Relaxed structures from a DFT study of the ligand transfer F* + HCl → Cl* + HF, which hands Cl to a top Ga atom (originally bonded to 5 F) on GaF3(01-12) at its fivefold site

They can include metastable forms and reference structures, such as a clean host or a free molecule. Learned potentials proposed many of the starting structures, and made any amorphous part.

A slab (144 F and 48 Ga atoms), relaxed in r2SCAN+rVV10 with the first 56 atoms held:
192
Lattice="14.2072 0 0 0.9766 14.1736 0 0 0 25" pbc="T T F"
F 6.819 0.623 6
F 13.922 0.623 6
F 3.511 4.167 6.001
F 10.614 4.166 6
F 7.306 7.71 6
F 14.411 7.71 6.001
F 3.999 11.253 6.001
F 11.103 11.253 6
F 2.131 0.551 7.268
F 9.235 0.551 7.268
F 4.355 1.89 7.332
F 11.459 1.89 7.331
F 5.927 4.095 7.269
F 13.031 4.095 7.268
F 1.047 5.433 7.332
F 8.151 5.433 7.331
F 2.62 7.638 7.269
F 9.723 7.638 7.268
F 4.843 8.977 7.332
F 11.947 8.977 7.331
F 6.415 11.182 7.269
F 13.519 11.181 7.268
F 1.536 12.52 7.332
F 8.639 12.52 7.331
Ga 0.254 0.226 7.605
Ga 7.357 0.226 7.605
Ga 4.05 3.77 7.606
Ga 11.153 3.77 7.605
Ga 0.742 7.313 7.606
Ga 7.846 7.313 7.605
Ga 4.538 10.857 7.606
Ga 11.642 10.857 7.605
Ga 3.792 0.278 8.02
Ga 10.896 0.278 8.02
Ga 0.484 3.821 8.02
Ga 7.588 3.821 8.02
Ga 4.28 7.365 8.02
Ga 11.384 7.365 8.02
Ga 0.973 10.908 8.02
Ga 8.076 10.908 8.02
F 7.137 2.047 8.249
F 14.241 2.047 8.249
F 2.252 3.317 8.225
F 9.355 3.317 8.225
F 3.829 5.591 8.25
F 10.933 5.591 8.249
F 6.048 6.86 8.226
F 13.151 6.86 8.225
F 7.626 9.134 8.249
F 14.729 9.134 8.25
F 2.74 10.403 8.226
F 9.844 10.403 8.225
F 4.318 12.678 8.249
F 11.421 12.678 8.249
F 6.536 13.947 8.225
F 13.639 13.947 8.225
F 4.571 3.447 9.466
F 11.675 3.447 9.466
F 1.263 6.991 9.466
F 8.367 6.99 9.466
F 5.059 10.534 9.466
F 12.163 10.534 9.466
F 1.751 14.077 9.466
F 8.855 14.077 9.466
F 3.422 0.876 9.711
F 10.526 0.877 9.711
F 7.218 4.42 9.711
F 14.321 4.42 9.711
F 3.91 7.963 9.712
F 11.014 7.963 9.711
F 7.706 11.507 9.712
F 14.81 11.507 9.712
F 5.771 0.884 10.862
F 12.875 0.884 10.862
F 1.016 2.24 10.876
F 8.12 2.24 10.876
F 2.463 4.428 10.863
F 9.567 4.427 10.862
F 4.812 5.783 10.876
F 11.916 5.783 10.876
F 6.259 7.971 10.863
F 13.363 7.971 10.863
F 1.505 9.327 10.876
F 8.608 9.327 10.876
F 2.952 11.514 10.863
F 10.056 11.514 10.862
F 5.301 12.87 10.876
F 12.404 12.87 10.875
Ga 0.471 0.465 11.22
Ga 7.575 0.464 11.22
Ga 4.267 4.008 11.221
Ga 11.371 4.008 11.22
Ga 0.96 7.551 11.221
Ga 8.063 7.551 11.22
Ga 4.756 11.095 11.221
Ga 11.859 11.095 11.22
Ga 4.028 0.47 11.482
Ga 11.132 0.47 11.482
Ga 0.721 4.013 11.482
Ga 7.825 4.013 11.482
Ga 4.517 7.556 11.482
Ga 11.621 7.556 11.482
Ga 1.209 11.1 11.482
Ga 8.313 11.1 11.482
F 2.22 0.048 11.826
F 9.323 0.048 11.826
F 3.734 2.298 11.84
F 10.838 2.298 11.84
F 6.016 3.591 11.826
F 13.119 3.591 11.826
F 0.426 5.841 11.84
F 7.53 5.841 11.84
F 2.708 7.135 11.827
F 9.812 7.135 11.826
F 4.222 9.385 11.84
F 11.326 9.385 11.84
F 6.504 10.678 11.826
F 13.608 10.678 11.826
F 0.915 12.928 11.84
F 8.018 12.928 11.84
F 0.106 1.098 12.99
F 7.21 1.098 12.99
F 3.903 4.642 12.991
F 11.006 4.641 12.99
F 0.595 8.185 12.99
F 7.699 8.185 12.99
F 4.391 11.729 12.99
F 11.495 11.728 12.99
F 4.567 0.128 13.236
F 11.671 0.128 13.236
F 1.26 3.671 13.236
F 8.364 3.671 13.236
F 5.056 7.214 13.236
F 12.16 7.214 13.236
F 1.748 10.758 13.236
F 8.852 10.758 13.236
F 9.584 1.016 14.448
F 13.38 4.559 14.45
F 2.48 1.015 14.45
F 4.858 2.433 14.477
F 11.962 2.433 14.479
F 6.276 4.558 14.45
F 1.551 5.977 14.476
F 8.654 5.977 14.476
F 2.969 8.102 14.452
F 10.072 8.101 14.45
F 5.347 9.52 14.475
F 12.451 9.52 14.474
F 6.765 11.645 14.452
F 13.869 11.645 14.451
F 2.039 13.063 14.475
F 9.143 13.064 14.475
Ga 0.679 0.687 14.681
Ga 7.783 0.687 14.681
Ga 4.475 4.231 14.682
Ga 11.579 4.231 14.681
Ga 1.168 7.774 14.681
Ga 8.271 7.774 14.681
Ga 4.964 11.317 14.681
Ga 12.068 11.317 14.681
Ga 4.281 0.67 15.097
Ga 11.384 0.669 15.097
Ga 0.974 4.213 15.097
Ga 8.077 4.213 15.097
Ga 4.77 7.757 15.097
Ga 11.874 7.757 15.097
Ga 1.463 11.3 15.097
Ga 8.567 11.3 15.097
F 6.137 0.237 15.371
F 13.24 0.237 15.372
F 0.521 2.362 15.435
F 7.625 2.362 15.435
F 2.829 3.78 15.371
F 9.932 3.78 15.371
F 4.318 5.906 15.436
F 11.422 5.906 15.436
F 6.625 7.323 15.371
F 13.729 7.323 15.371
F 1.01 9.449 15.436
F 8.114 9.449 15.436
F 3.318 10.866 15.371
F 10.422 10.865 15.37
F 4.806 12.992 15.435
F 11.909 12.991 15.435
F 3.92 1.237 16.7
F 11.023 1.235 16.7
F 0.612 4.779 16.7
F 7.717 4.781 16.7
F 4.41 8.325 16.701
F 11.513 8.325 16.7
F 1.104 11.868 16.701
F 8.21 11.869 16.701

A slab (1 Cl, 143 F and 48 Ga atoms), relaxed in r2SCAN+rVV10 with the first 56 atoms held:
192
Lattice="14.2072 0 0 0.9766 14.1736 0 0 0 25" pbc="T T F"
F 6.819 0.623 6
F 13.922 0.623 6
F 3.511 4.167 6.001
F 10.614 4.166 6
F 7.306 7.71 6
F 14.411 7.71 6.001
F 3.999 11.253 6.001
F 11.103 11.253 6
F 2.131 0.551 7.268
F 9.235 0.551 7.268
F 4.355 1.89 7.332
F 11.459 1.89 7.331
F 5.927 4.095 7.269
F 13.031 4.095 7.268
F 1.047 5.433 7.332
F 8.151 5.433 7.331
F 2.62 7.638 7.269
F 9.723 7.638 7.268
F 4.843 8.977 7.332
F 11.947 8.977 7.331
F 6.415 11.182 7.269
F 13.519 11.181 7.268
F 1.536 12.52 7.332
F 8.639 12.52 7.331
Ga 0.254 0.226 7.605
Ga 7.357 0.226 7.605
Ga 4.05 3.77 7.606
Ga 11.153 3.77 7.605
Ga 0.742 7.313 7.606
Ga 7.846 7.313 7.605
Ga 4.538 10.857 7.606
Ga 11.642 10.857 7.605
Ga 3.792 0.278 8.02
Ga 10.896 0.278 8.02
Ga 0.484 3.821 8.02
Ga 7.588 3.821 8.02
Ga 4.28 7.365 8.02
Ga 11.384 7.365 8.02
Ga 0.973 10.908 8.02
Ga 8.076 10.908 8.02
F 7.137 2.047 8.249
F 14.241 2.047 8.249
F 2.252 3.317 8.225
F 9.355 3.317 8.225
F 3.829 5.591 8.25
F 10.933 5.591 8.249
F 6.048 6.86 8.226
F 13.151 6.86 8.225
F 7.626 9.134 8.249
F 14.729 9.134 8.25
F 2.74 10.403 8.226
F 9.844 10.403 8.225
F 4.318 12.678 8.249
F 11.421 12.678 8.249
F 6.536 13.947 8.225
F 13.639 13.947 8.225
F 4.571 3.446 9.466
F 11.675 3.448 9.466
F 1.264 6.99 9.465
F 8.367 6.991 9.466
F 5.06 10.534 9.466
F 12.163 10.534 9.466
F 1.753 14.077 9.465
F 8.855 14.077 9.466
F 3.422 0.877 9.712
F 10.524 0.878 9.711
F 7.218 4.421 9.711
F 14.328 4.413 9.717
F 3.91 7.964 9.711
F 11.012 7.965 9.71
F 7.706 11.507 9.711
F 14.809 11.507 9.711
F 5.772 0.884 10.862
F 12.875 0.884 10.859
F 1.019 2.24 10.884
F 8.121 2.241 10.875
F 2.463 4.427 10.869
F 9.568 4.428 10.862
F 4.813 5.784 10.873
F 11.915 5.785 10.874
F 6.259 7.971 10.861
F 13.363 7.974 10.861
F 1.504 9.327 10.874
F 8.608 9.328 10.876
F 2.952 11.513 10.862
F 10.055 11.515 10.861
F 5.301 12.87 10.875
F 12.404 12.871 10.874
Ga 0.472 0.465 11.218
Ga 7.575 0.465 11.22
Ga 4.268 4.008 11.219
Ga 11.372 4.009 11.22
Ga 0.959 7.551 11.218
Ga 8.063 7.552 11.219
Ga 4.756 11.094 11.22
Ga 11.859 11.096 11.219
Ga 4.029 0.469 11.481
Ga 11.132 0.471 11.48
Ga 0.723 4.013 11.498
Ga 7.826 4.014 11.481
Ga 4.517 7.556 11.481
Ga 11.62 7.558 11.478
Ga 1.209 11.1 11.481
Ga 8.313 11.101 11.481
F 2.22 0.046 11.825
F 9.323 0.049 11.826
F 3.737 2.298 11.841
F 10.837 2.299 11.839
F 6.017 3.592 11.826
F 13.118 3.591 11.828
F 0.424 5.845 11.839
F 7.53 5.842 11.84
F 2.708 7.135 11.825
F 9.811 7.136 11.825
F 4.223 9.384 11.84
F 11.325 9.387 11.838
F 6.504 10.679 11.826
F 13.607 10.68 11.827
F 0.915 12.928 11.838
F 8.019 12.929 11.84
F 0.103 1.094 12.987
F 7.211 1.1 12.99
F 3.907 4.646 12.987
F 11.006 4.643 12.99
F 0.598 8.188 12.988
F 7.696 8.186 12.989
F 4.39 11.728 12.99
F 11.493 11.732 12.989
F 4.572 0.125 13.235
F 11.67 0.129 13.234
F 8.366 3.672 13.236
F 5.056 7.213 13.236
F 12.157 7.216 13.232
F 1.747 10.756 13.236
F 8.852 10.759 13.236
F 1.249 3.684 13.256
F 2.483 1.009 14.443
F 6.279 4.561 14.449
F 10.069 8.108 14.444
F 6.764 11.645 14.45
F 9.584 1.017 14.452
F 4.867 2.432 14.473
F 11.964 2.436 14.476
F 13.381 4.562 14.45
F 1.545 5.975 14.479
F 8.658 5.979 14.474
F 2.97 8.099 14.453
F 5.347 9.518 14.475
F 12.446 9.525 14.469
F 13.868 11.645 14.453
F 2.042 13.057 14.474
F 9.142 13.065 14.477
Ga 0.681 0.68 14.673
Ga 7.783 0.689 14.681
Ga 4.479 4.229 14.675
Ga 11.579 4.233 14.681
Ga 1.168 7.776 14.679
Ga 8.27 7.775 14.679
Ga 4.963 11.316 14.681
Ga 12.065 11.321 14.679
Ga 4.282 0.669 15.094
Ga 11.387 0.672 15.095
Ga 8.08 4.215 15.096
Ga 4.771 7.754 15.097
Ga 11.867 7.763 15.09
Ga 1.462 11.298 15.098
Ga 8.565 11.301 15.097
Ga 0.965 4.223 15.15
F 6.137 0.238 15.373
F 13.24 0.231 15.364
F 0.52 2.352 15.425
F 7.627 2.364 15.435
F 2.832 3.767 15.354
F 9.934 3.781 15.373
F 4.315 5.902 15.436
F 11.42 5.91 15.432
F 6.625 7.319 15.369
F 13.722 7.338 15.357
F 1.013 9.448 15.439
F 8.112 9.449 15.435
F 3.318 10.864 15.372
F 10.42 10.869 15.372
F 4.807 12.991 15.435
F 11.907 12.996 15.435
F 3.917 1.24 16.695
F 11.028 1.239 16.699
F 7.723 4.79 16.697
F 4.42 8.321 16.702
F 11.513 8.327 16.697
F 1.105 11.859 16.704
F 8.204 11.865 16.701
Cl 0.557 4.855 17.148
